Relaxed structures: P4/nmm BaHBr(001) on F-43m InAs(110)

4 cells of BaHBr(001) on 3 of InAs(110), with [110] along [001]; the film is strained by +1.1% and −4.7% in the plane and +2.6% along its normal. The learned potential PET-MAD placed the film on the substrate, for up to three pairs of terminations. DFT then relaxed up to 6 Å on each side of the interface, with the rest of the substrate held and the rest of the film rigid, and the same atoms of each slab alone.

The interface (33 As, 24 Ba, 24 Br, 24 H and 33 In atoms), relaxed in r2SCAN+rVV10:
138
Lattice="0 6.0877 0 -12.914 0 0 0 0 60.48" pbc="T T F"
As -10.756 1.722 7.657
As -6.452 1.722 7.657
As -2.147 1.722 7.657
In -12.911 0.433 8.389
In -8.607 0.433 8.389
In -4.302 0.433 8.389
In -10.752 3.034 9.968
In -6.447 3.034 9.968
In -2.143 3.034 9.968
As -12.905 4.554 10.091
As -8.6 4.554 10.091
As -4.296 4.554 10.091
In -12.911 0.021 12.243
In -8.606 0.021 12.243
In -4.301 0.021 12.243
As -10.758 1.553 12.184
As -6.453 1.553 12.184
As -2.148 1.553 12.184
In -10.762 3.044 14.36
In -6.457 3.044 14.36
In -2.152 3.044 14.36
As -8.609 4.566 14.36
As -4.305 4.566 14.36
As 0 4.566 14.36
In -8.609 0 16.512
In -4.305 0 16.512
In 0 0 16.512
As -10.762 1.522 16.512
As -6.457 1.522 16.512
As -2.152 1.522 16.512
In -10.762 3.044 18.664
In -6.457 3.044 18.664
In -2.152 3.044 18.664
As -8.609 4.566 18.664
As -4.305 4.566 18.664
As 0 4.566 18.664
In -8.609 0 20.817
In -4.305 0 20.817
In 0 0 20.817
As -10.762 1.522 20.817
As -6.457 1.522 20.817
As -2.152 1.522 20.817
In -10.762 3.044 22.969
In -6.457 3.044 22.969
In -2.152 3.044 22.969
As -8.609 4.566 22.969
As -4.305 4.566 22.969
As 0 4.566 22.969
In -12.905 0.018 25.095
In -8.626 0.021 25.093
In -4.311 0.01 25.101
As -6.468 1.536 25.127
As -2.151 1.531 25.12
As -10.766 1.57 25.166
As -4.311 4.51 27.222
In -6.467 3.008 27.334
In -2.16 2.994 27.328
As -8.604 4.583 27.262
As -0.023 4.571 27.257
In -10.768 3.08 27.375
In -4.319 0.304 29.011
In 0 0.447 28.973
In -8.626 0.466 28.975
As -6.424 1.708 29.628
As -2.2 1.694 29.619
As -10.776 1.773 29.685
Br -4.435 5.384 32.144
Br -10.953 5.372 32.45
Br -7.785 2.396 32.728
Br -1.175 2.399 32.795
Ba -4.478 2.364 33.54
Ba -10.931 2.357 33.669
Ba -7.725 5.423 33.713
Ba -1.23 5.426 33.737
H -6.032 0.831 35.08
H -2.934 0.833 35.093
H -6.03 3.916 35.079
H -2.935 3.916 35.093
H -12.522 0.824 35.171
H -9.332 0.822 35.159
H -12.521 3.921 35.174
H -9.333 3.921 35.161
Ba -7.692 2.375 36.532
Ba -1.261 2.376 36.528
Ba -10.93 5.414 36.625
Ba -4.479 5.416 36.618
Br -10.933 2.373 37.734
Br -4.476 2.373 37.734
Br -7.705 5.417 37.734
Br -1.248 5.417 37.734
Br -7.704 2.373 40.016
Br -1.247 2.373 40.016
Br -10.932 5.417 40.016
Br -4.475 5.417 40.016
Ba -10.935 2.372 41.17
Ba -4.478 2.372 41.17
Ba -7.706 5.416 41.17
Ba -1.249 5.416 41.17
H -12.549 0.852 42.64
H -9.321 0.851 42.639
H -6.092 0.852 42.64
H -2.864 0.851 42.639
H -12.549 3.895 42.639
H -9.32 3.896 42.64
H -6.092 3.895 42.639
H -2.863 3.896 42.64
Ba -7.706 2.373 44.109
Ba -1.249 2.373 44.109
Ba -10.934 5.417 44.109
Ba -4.477 5.417 44.109
Br -10.933 2.373 45.264
Br -4.476 2.373 45.264
Br -7.705 5.417 45.264
Br -1.248 5.417 45.264
Br -7.704 2.373 47.546
Br -1.247 2.373 47.546
Br -10.932 5.417 47.546
Br -4.475 5.417 47.546
Ba -10.942 2.374 48.689
Ba -4.485 2.374 48.689
Ba -7.714 5.418 48.689
Ba -1.256 5.418 48.689
H -9.324 0.849 50.153
H -2.867 0.849 50.153
H -12.554 0.85 50.154
H -6.097 0.85 50.154
H -12.553 3.893 50.153
H -9.326 3.894 50.154
H -6.096 3.893 50.153
H -2.869 3.894 50.154
Ba -7.709 2.375 51.609
Ba -1.252 2.375 51.609
Ba -10.937 5.419 51.609
Ba -4.48 5.419 51.609
Br -10.935 2.375 52.855
Br -4.478 2.375 52.855
Br -7.707 5.419 52.855
Br -1.25 5.419 52.855

The strained slab of P4/nmm BaHBr(001) alone (24 Ba, 24 Br and 24 H atoms), relaxed in r2SCAN+rVV10:
72
Lattice="0 6.0877 0 -12.914 0 0 0 0 33.6" pbc="T T F"
Br -7.706 2.372 6.612
Br -1.245 2.371 6.61
Br -10.931 5.416 6.609
Br -4.475 5.416 6.61
Ba -10.931 2.371 7.818
Ba -4.475 2.372 7.819
Ba -7.704 5.416 7.82
Ba -1.246 5.415 7.819
H -12.545 0.848 9.285
H -9.318 0.849 9.286
H -6.089 0.848 9.286
H -2.861 0.849 9.285
H -12.546 3.893 9.285
H -9.317 3.892 9.286
H -6.089 3.893 9.285
H -2.86 3.892 9.285
Ba -7.704 2.37 10.745
Ba -1.245 2.37 10.744
Ba -10.932 5.414 10.745
Ba -4.474 5.414 10.745
Br -10.93 2.369 11.896
Br -4.473 2.369 11.896
Br -7.702 5.413 11.896
Br -1.245 5.413 11.896
Br -7.7 2.369 14.178
Br -1.244 2.369 14.178
Br -10.929 5.413 14.178
Br -4.472 5.413 14.178
Ba -10.931 2.368 15.332
Ba -4.474 2.368 15.332
Ba -7.703 5.412 15.332
Ba -1.246 5.412 15.332
H -12.545 0.848 16.802
H -9.317 0.847 16.802
H -6.088 0.848 16.802
H -2.86 0.847 16.802
H -12.546 3.891 16.802
H -9.317 3.892 16.802
H -6.089 3.891 16.802
H -2.86 3.892 16.802
Ba -7.703 2.37 18.272
Ba -1.246 2.37 18.272
Ba -10.931 5.414 18.272
Ba -4.474 5.414 18.272
Br -10.93 2.369 19.427
Br -4.473 2.369 19.427
Br -7.702 5.413 19.427
Br -1.245 5.413 19.427
Br -7.7 2.369 21.709
Br -1.244 2.369 21.709
Br -10.929 5.413 21.709
Br -4.472 5.413 21.709
Ba -10.939 2.371 22.851
Ba -4.482 2.371 22.851
Ba -7.71 5.414 22.851
Ba -1.253 5.414 22.851
H -12.551 0.846 24.316
H -9.321 0.846 24.316
H -6.094 0.846 24.316
H -2.864 0.846 24.316
H -12.549 3.889 24.316
H -9.322 3.89 24.316
H -6.092 3.889 24.316
H -2.865 3.89 24.316
Ba -7.705 2.371 25.771
Ba -1.249 2.371 25.771
Ba -10.934 5.415 25.771
Ba -4.477 5.415 25.771
Br -10.932 2.371 27.017
Br -4.475 2.371 27.017
Br -7.704 5.415 27.017
Br -1.246 5.415 27.017
